Relaxed structures from a DFT study of cyclo[C(C(C)(CH3))CHCC(CH2)CHCH] adsorbed on Ru(0001)

They can include metastable forms and reference structures, such as a clean host or a free molecule. Learned potentials proposed many of the starting structures, and made any amorphous part.

A slab (C10H8Ru100), relaxed in rev-vdW-DF2 with the first 50 atoms held:
118
Lattice="13.5531 0 0 -6.7765 11.7373 0 0 0 25" pbc="T T F"
Ru 0 1.565 6
Ru 2.711 1.565 6
Ru 5.421 1.565 6
Ru 8.132 1.565 6
Ru 10.842 1.565 6
Ru -1.355 3.912 6
Ru 1.355 3.912 6
Ru 4.066 3.912 6
Ru 6.777 3.912 6
Ru 9.487 3.912 6
Ru -2.711 6.26 6
Ru 0 6.26 6
Ru 2.711 6.26 6
Ru 5.421 6.26 6
Ru 8.132 6.26 6
Ru -4.066 8.607 6
Ru -1.355 8.607 6
Ru 1.355 8.607 6
Ru 4.066 8.607 6
Ru 6.776 8.607 6
Ru -5.421 10.955 6
Ru -2.711 10.955 6
Ru 0 10.955 6
Ru 2.711 10.955 6
Ru 5.421 10.955 6
Ru 1.355 0.782 8.138
Ru 4.066 0.782 8.138
Ru 6.777 0.782 8.138
Ru 9.487 0.782 8.138
Ru 12.198 0.782 8.138
Ru 0 3.13 8.138
Ru 2.711 3.13 8.138
Ru 5.421 3.13 8.138
Ru 8.132 3.13 8.138
Ru 10.843 3.13 8.138
Ru -1.355 5.477 8.138
Ru 1.355 5.477 8.138
Ru 4.066 5.477 8.138
Ru 6.777 5.477 8.138
Ru 9.487 5.477 8.138
Ru -2.711 7.825 8.138
Ru 0 7.825 8.138
Ru 2.711 7.825 8.138
Ru 5.421 7.825 8.138
Ru 8.132 7.825 8.138
Ru -4.066 10.172 8.138
Ru -1.355 10.172 8.138
Ru 1.355 10.172 8.138
Ru 4.066 10.172 8.138
Ru 6.777 10.172 8.138
Ru -4.061 8.596 10.241
Ru 5.402 10.955 10.248
Ru 0.009 1.58 10.259
Ru 2.709 1.565 10.274
Ru 5.427 1.563 10.284
Ru 8.126 1.561 10.283
Ru 10.824 1.565 10.252
Ru -1.355 3.918 10.272
Ru 1.356 3.915 10.274
Ru 4.065 3.908 10.281
Ru 6.778 3.903 10.271
Ru 9.487 3.903 10.278
Ru 5.421 6.243 10.271
Ru 8.143 6.25 10.267
Ru -2.712 6.275 10.287
Ru -0.003 6.263 10.273
Ru 2.71 6.265 10.278
Ru -1.37 8.597 10.288
Ru 1.354 8.604 10.28
Ru 4.055 8.607 10.273
Ru 6.778 8.593 10.265
Ru 2.713 10.939 10.291
Ru -5.403 10.972 10.265
Ru -2.701 10.955 10.274
Ru 0.011 10.952 10.278
Ru 4.095 0.801 12.333
Ru 6.776 0.767 12.342
Ru 12.181 0.827 12.339
Ru 2.716 3.139 12.338
Ru 5.422 3.119 12.344
Ru 8.12 3.14 12.341
Ru 0.015 3.187 12.332
Ru 10.834 3.155 12.333
Ru 9.489 5.42 12.336
Ru -1.361 5.489 12.345
Ru 1.355 5.481 12.34
Ru 4.057 5.465 12.336
Ru 6.79 5.472 12.339
Ru -0.021 7.819 12.348
Ru 2.706 7.837 12.349
Ru 5.428 7.755 12.32
Ru 6.778 10.134 12.305
Ru -1.304 10.195 12.34
Ru 1.363 10.159 12.35
Ru 1.357 0.823 12.432
Ru 9.466 0.788 12.373
Ru 8.054 7.75 12.389
Ru -4.051 10.212 12.36
Ru -2.68 7.803 12.467
Ru 4.074 10.095 12.466
C -4.174 8.579 13.633
C 5.418 10.628 14.029
C 11.015 1.128 14.275
C 12.223 0.317 14.382
C 6.603 9.839 14.396
H 10.069 0.594 14.518
C -4.348 9.737 14.483
C -5.643 10.476 14.457
C 1.171 0.201 14.594
C -0.044 0.946 14.602
H 11.054 2.127 14.73
H 6.512 8.792 14.705
H 2.052 0.656 15.048
H -0.021 1.98 14.959
H -2.371 9.566 15.304
C -3.312 10.091 15.524
H -3.095 11.169 15.56
H -3.658 9.779 16.526

A slab (C10H8Ru100), relaxed in rev-vdW-DF2 with the first 50 atoms held:
118
Lattice="13.5531 0 0 -6.7765 11.7373 0 0 0 25" pbc="T T F"
Ru 0 1.565 6
Ru 2.711 1.565 6
Ru 5.421 1.565 6
Ru 8.132 1.565 6
Ru 10.842 1.565 6
Ru -1.355 3.912 6
Ru 1.355 3.912 6
Ru 4.066 3.912 6
Ru 6.777 3.912 6
Ru 9.487 3.912 6
Ru -2.711 6.26 6
Ru 0 6.26 6
Ru 2.711 6.26 6
Ru 5.421 6.26 6
Ru 8.132 6.26 6
Ru -4.066 8.607 6
Ru -1.355 8.607 6
Ru 1.355 8.607 6
Ru 4.066 8.607 6
Ru 6.776 8.607 6
Ru -5.421 10.955 6
Ru -2.711 10.955 6
Ru 0 10.955 6
Ru 2.711 10.955 6
Ru 5.421 10.955 6
Ru 1.355 0.782 8.138
Ru 4.066 0.782 8.138
Ru 6.777 0.782 8.138
Ru 9.487 0.782 8.138
Ru 12.198 0.782 8.138
Ru 0 3.13 8.138
Ru 2.711 3.13 8.138
Ru 5.421 3.13 8.138
Ru 8.132 3.13 8.138
Ru 10.843 3.13 8.138
Ru -1.355 5.477 8.138
Ru 1.355 5.477 8.138
Ru 4.066 5.477 8.138
Ru 6.777 5.477 8.138
Ru 9.487 5.477 8.138
Ru -2.711 7.825 8.138
Ru 0 7.825 8.138
Ru 2.711 7.825 8.138
Ru 5.421 7.825 8.138
Ru 8.132 7.825 8.138
Ru -4.066 10.172 8.138
Ru -1.355 10.172 8.138
Ru 1.355 10.172 8.138
Ru 4.066 10.172 8.138
Ru 6.777 10.172 8.138
Ru 8.116 1.57 10.245
Ru -1.342 3.917 10.246
Ru 0.008 1.572 10.287
Ru 2.704 1.565 10.274
Ru 5.42 1.562 10.28
Ru 10.843 1.552 10.269
Ru 1.352 3.909 10.27
Ru 4.056 3.916 10.275
Ru 6.769 3.907 10.28
Ru 9.473 3.907 10.265
Ru -2.725 6.256 10.282
Ru 0.013 6.263 10.253
Ru 2.72 6.265 10.276
Ru 5.423 6.266 10.278
Ru 8.139 6.256 10.272
Ru -4.071 8.608 10.279
Ru -1.36 8.609 10.266
Ru 1.353 8.605 10.276
Ru 4.065 8.605 10.274
Ru 6.778 8.607 10.281
Ru 2.707 10.947 10.271
Ru 5.426 10.941 10.276
Ru -5.421 10.959 10.278
Ru -2.713 10.961 10.27
Ru -0.001 10.961 10.276
Ru 12.21 0.714 12.339
Ru 4.064 0.784 12.345
Ru 2.702 3.126 12.343
Ru 5.364 3.159 12.337
Ru 1.395 5.502 12.327
Ru 4.08 5.471 12.338
Ru 6.759 5.496 12.339
Ru 0.013 7.843 12.322
Ru 2.71 7.833 12.339
Ru 5.412 7.833 12.344
Ru 8.13 7.831 12.342
Ru -2.736 7.873 12.326
Ru 1.355 10.126 12.333
Ru -4.067 10.179 12.344
Ru -1.358 10.185 12.339
Ru 4.074 10.155 12.338
Ru 6.796 10.156 12.341
Ru 6.697 0.732 12.431
Ru 9.508 0.744 12.361
Ru 1.361 0.789 12.351
Ru 10.866 3.036 12.375
Ru 0.048 3.127 12.439
Ru 8.09 3.221 12.402
Ru -1.335 5.557 12.369
Ru 9.496 5.446 12.467
C 8.025 1.607 13.603
C -1.243 3.586 14.024
C 11.467 2.473 14.381
C -1.71 4.934 14.399
C 9.144 1.461 14.472
C 10.041 2.662 14.461
C -0.767 6 14.506
H 11.893 1.471 14.571
C 9.511 4.023 14.555
C 10.394 5.153 14.576
H 0.267 5.737 14.753
H -1.103 6.959 14.912
H 8.509 4.139 14.976
H -3.477 6.044 15.125
H 1.807 11.347 15.409
C 9.237 0.471 15.602
H 10.265 0.101 15.733
H 8.925 0.943 16.552

A slab (C10H8Ru100), relaxed in rev-vdW-DF2 with the first 50 atoms held:
118
Lattice="13.5531 0 0 -6.7765 11.7373 0 0 0 25" pbc="T T F"
Ru 0 1.565 6
Ru 2.711 1.565 6
Ru 5.421 1.565 6
Ru 8.132 1.565 6
Ru 10.842 1.565 6
Ru -1.355 3.912 6
Ru 1.355 3.912 6
Ru 4.066 3.912 6
Ru 6.777 3.912 6
Ru 9.487 3.912 6
Ru -2.711 6.26 6
Ru 0 6.26 6
Ru 2.711 6.26 6
Ru 5.421 6.26 6
Ru 8.132 6.26 6
Ru -4.066 8.607 6
Ru -1.355 8.607 6
Ru 1.355 8.607 6
Ru 4.066 8.607 6
Ru 6.776 8.607 6
Ru -5.421 10.955 6
Ru -2.711 10.955 6
Ru 0 10.955 6
Ru 2.711 10.955 6
Ru 5.421 10.955 6
Ru 1.355 0.782 8.138
Ru 4.066 0.782 8.138
Ru 6.777 0.782 8.138
Ru 9.487 0.782 8.138
Ru 12.198 0.782 8.138
Ru 0 3.13 8.138
Ru 2.711 3.13 8.138
Ru 5.421 3.13 8.138
Ru 8.132 3.13 8.138
Ru 10.843 3.13 8.138
Ru -1.355 5.477 8.138
Ru 1.355 5.477 8.138
Ru 4.066 5.477 8.138
Ru 6.777 5.477 8.138
Ru 9.487 5.477 8.138
Ru -2.711 7.825 8.138
Ru 0 7.825 8.138
Ru 2.711 7.825 8.138
Ru 5.421 7.825 8.138
Ru 8.132 7.825 8.138
Ru -4.066 10.172 8.138
Ru -1.355 10.172 8.138
Ru 1.355 10.172 8.138
Ru 4.066 10.172 8.138
Ru 6.777 10.172 8.138
Ru 8.118 1.554 10.243
Ru 6.76 3.923 10.24
Ru 8.153 6.265 10.231
Ru 5.429 1.539 10.27
Ru -0.007 1.565 10.285
Ru 2.709 1.56 10.28
Ru 10.859 1.581 10.277
Ru -1.352 3.91 10.255
Ru 1.352 3.916 10.285
Ru 4.054 3.919 10.285
Ru 9.506 3.919 10.273
Ru -2.7 6.258 10.282
Ru -0.001 6.257 10.28
Ru 2.707 6.256 10.26
Ru 5.416 6.264 10.288
Ru -4.07 8.613 10.274
Ru -1.356 8.609 10.28
Ru 1.353 8.598 10.286
Ru 4.061 8.604 10.282
Ru 6.781 8.606 10.273
Ru 2.705 10.929 10.254
Ru -5.423 10.953 10.274
Ru -2.714 10.951 10.275
Ru 0.006 10.95 10.277
Ru 5.425 10.959 10.28
Ru 4.038 0.749 12.334
Ru 1.359 0.786 12.342
Ru 9.512 0.758 12.308
Ru -0.014 3.132 12.342
Ru 2.652 3.104 12.346
Ru 8.14 3.189 12.302
Ru -1.362 5.458 12.344
Ru 1.37 5.468 12.341
Ru 9.507 5.53 12.325
Ru -2.711 7.836 12.338
Ru -0.007 7.816 12.343
Ru 2.718 7.807 12.344
Ru 8.123 7.811 12.336
Ru 5.418 7.865 12.34
Ru 1.339 10.097 12.339
Ru 4.079 10.145 12.345
Ru -4.071 10.172 12.345
Ru -1.369 10.159 12.339
Ru 6.79 10.154 12.344
Ru 6.773 0.764 12.419
Ru 12.22 0.759 12.382
Ru 5.379 3.095 12.36
Ru 6.755 5.538 12.389
Ru 10.796 3.183 12.476
Ru 4.108 5.458 12.482
C 5.596 4.67 13.742
C 9.516 2.56 14.056
C 10.691 0.316 14.228
C 9.479 1.13 14.377
C 8.322 3.346 14.403
H 11.632 0.844 14.512
C 7.016 2.713 14.494
C 5.731 3.478 14.528
C 8.189 0.503 14.584
C 6.979 1.259 14.611
H 8.421 4.386 14.729
H 3.873 11.046 14.674
H 1.382 11.197 14.915
H 6.09 0.788 15.034
H 3.755 3.661 15.348
H 4.425 2.021 15.501
C 4.676 3.092 15.538
H 5.025 3.324 16.56

A slab (C10H8Ru100), relaxed in rev-vdW-DF2 with the first 50 atoms held:
118
Lattice="13.5531 0 0 -6.7765 11.7373 0 0 0 25" pbc="T T F"
Ru 0 1.565 6
Ru 2.711 1.565 6
Ru 5.421 1.565 6
Ru 8.132 1.565 6
Ru 10.842 1.565 6
Ru -1.355 3.912 6
Ru 1.355 3.912 6
Ru 4.066 3.912 6
Ru 6.777 3.912 6
Ru 9.487 3.912 6
Ru -2.711 6.26 6
Ru 0 6.26 6
Ru 2.711 6.26 6
Ru 5.421 6.26 6
Ru 8.132 6.26 6
Ru -4.066 8.607 6
Ru -1.355 8.607 6
Ru 1.355 8.607 6
Ru 4.066 8.607 6
Ru 6.776 8.607 6
Ru -5.421 10.955 6
Ru -2.711 10.955 6
Ru 0 10.955 6
Ru 2.711 10.955 6
Ru 5.421 10.955 6
Ru 1.355 0.782 8.138
Ru 4.066 0.782 8.138
Ru 6.777 0.782 8.138
Ru 9.487 0.782 8.138
Ru 12.198 0.782 8.138
Ru 0 3.13 8.138
Ru 2.711 3.13 8.138
Ru 5.421 3.13 8.138
Ru 8.132 3.13 8.138
Ru 10.843 3.13 8.138
Ru -1.355 5.477 8.138
Ru 1.355 5.477 8.138
Ru 4.066 5.477 8.138
Ru 6.777 5.477 8.138
Ru 9.487 5.477 8.138
Ru -2.711 7.825 8.138
Ru 0 7.825 8.138
Ru 2.711 7.825 8.138
Ru 5.421 7.825 8.138
Ru 8.132 7.825 8.138
Ru -4.066 10.172 8.138
Ru -1.355 10.172 8.138
Ru 1.355 10.172 8.138
Ru 4.066 10.172 8.138
Ru 6.777 10.172 8.138
Ru 5.435 1.57 10.244
Ru -4.07 8.59 10.248
Ru 5.407 10.95 10.245
Ru -0.016 1.566 10.267
Ru 2.726 1.565 10.278
Ru 8.127 1.569 10.278
Ru 10.837 1.564 10.282
Ru -1.357 3.914 10.271
Ru 1.351 3.918 10.272
Ru 4.066 3.914 10.277
Ru 6.774 3.917 10.276
Ru 9.484 3.916 10.277
Ru -2.71 6.252 10.278
Ru 0.002 6.261 10.278
Ru 2.706 6.262 10.274
Ru 5.42 6.255 10.275
Ru 8.129 6.253 10.283
Ru -1.357 8.621 10.277
Ru 1.354 8.607 10.267
Ru 4.063 8.61 10.273
Ru 6.766 8.616 10.288
Ru -5.436 10.944 10.268
Ru -2.692 10.97 10.274
Ru -0.008 10.955 10.265
Ru 2.715 10.955 10.284
Ru 1.361 0.825 12.323
Ru 6.771 0.786 12.33
Ru 9.438 0.808 12.338
Ru 5.412 3.122 12.336
Ru 8.127 3.121 12.34
Ru 10.837 3.141 12.34
Ru -0.012 3.174 12.331
Ru 2.714 3.18 12.329
Ru -1.35 5.471 12.339
Ru 1.351 5.481 12.345
Ru 4.061 5.489 12.339
Ru 6.77 5.481 12.341
Ru 9.487 5.467 12.346
Ru -2.69 7.773 12.317
Ru 0.007 7.817 12.337
Ru 2.71 7.83 12.347
Ru 5.409 7.764 12.338
Ru 8.139 7.778 12.327
Ru 1.358 10.168 12.337
Ru 12.212 0.846 12.393
Ru 4.058 0.864 12.436
Ru -4.056 10.112 12.361
Ru -1.356 10.143 12.416
Ru 3.962 10.138 12.431
Ru 6.815 10.124 12.477
C 5.269 10.946 13.638
C 2.984 0.177 14.053
C 1.67 0.71 14.441
C -3.455 10.536 14.418
C 12.66 0.126 14.536
C -2.044 10.115 14.49
C -6.21 11.514 14.547
C -4.552 9.629 14.569
C 7.622 10.097 14.578
H 1.572 1.728 14.829
H -4.358 8.61 14.919
H -1.912 9.126 14.95
H -1.385 10.861 14.954
H 6.879 9.457 15.06
H 10.953 1.052 15.459
C 12.023 0.9 15.653
H -1.059 1.888 15.772
H 12.135 0.355 16.608
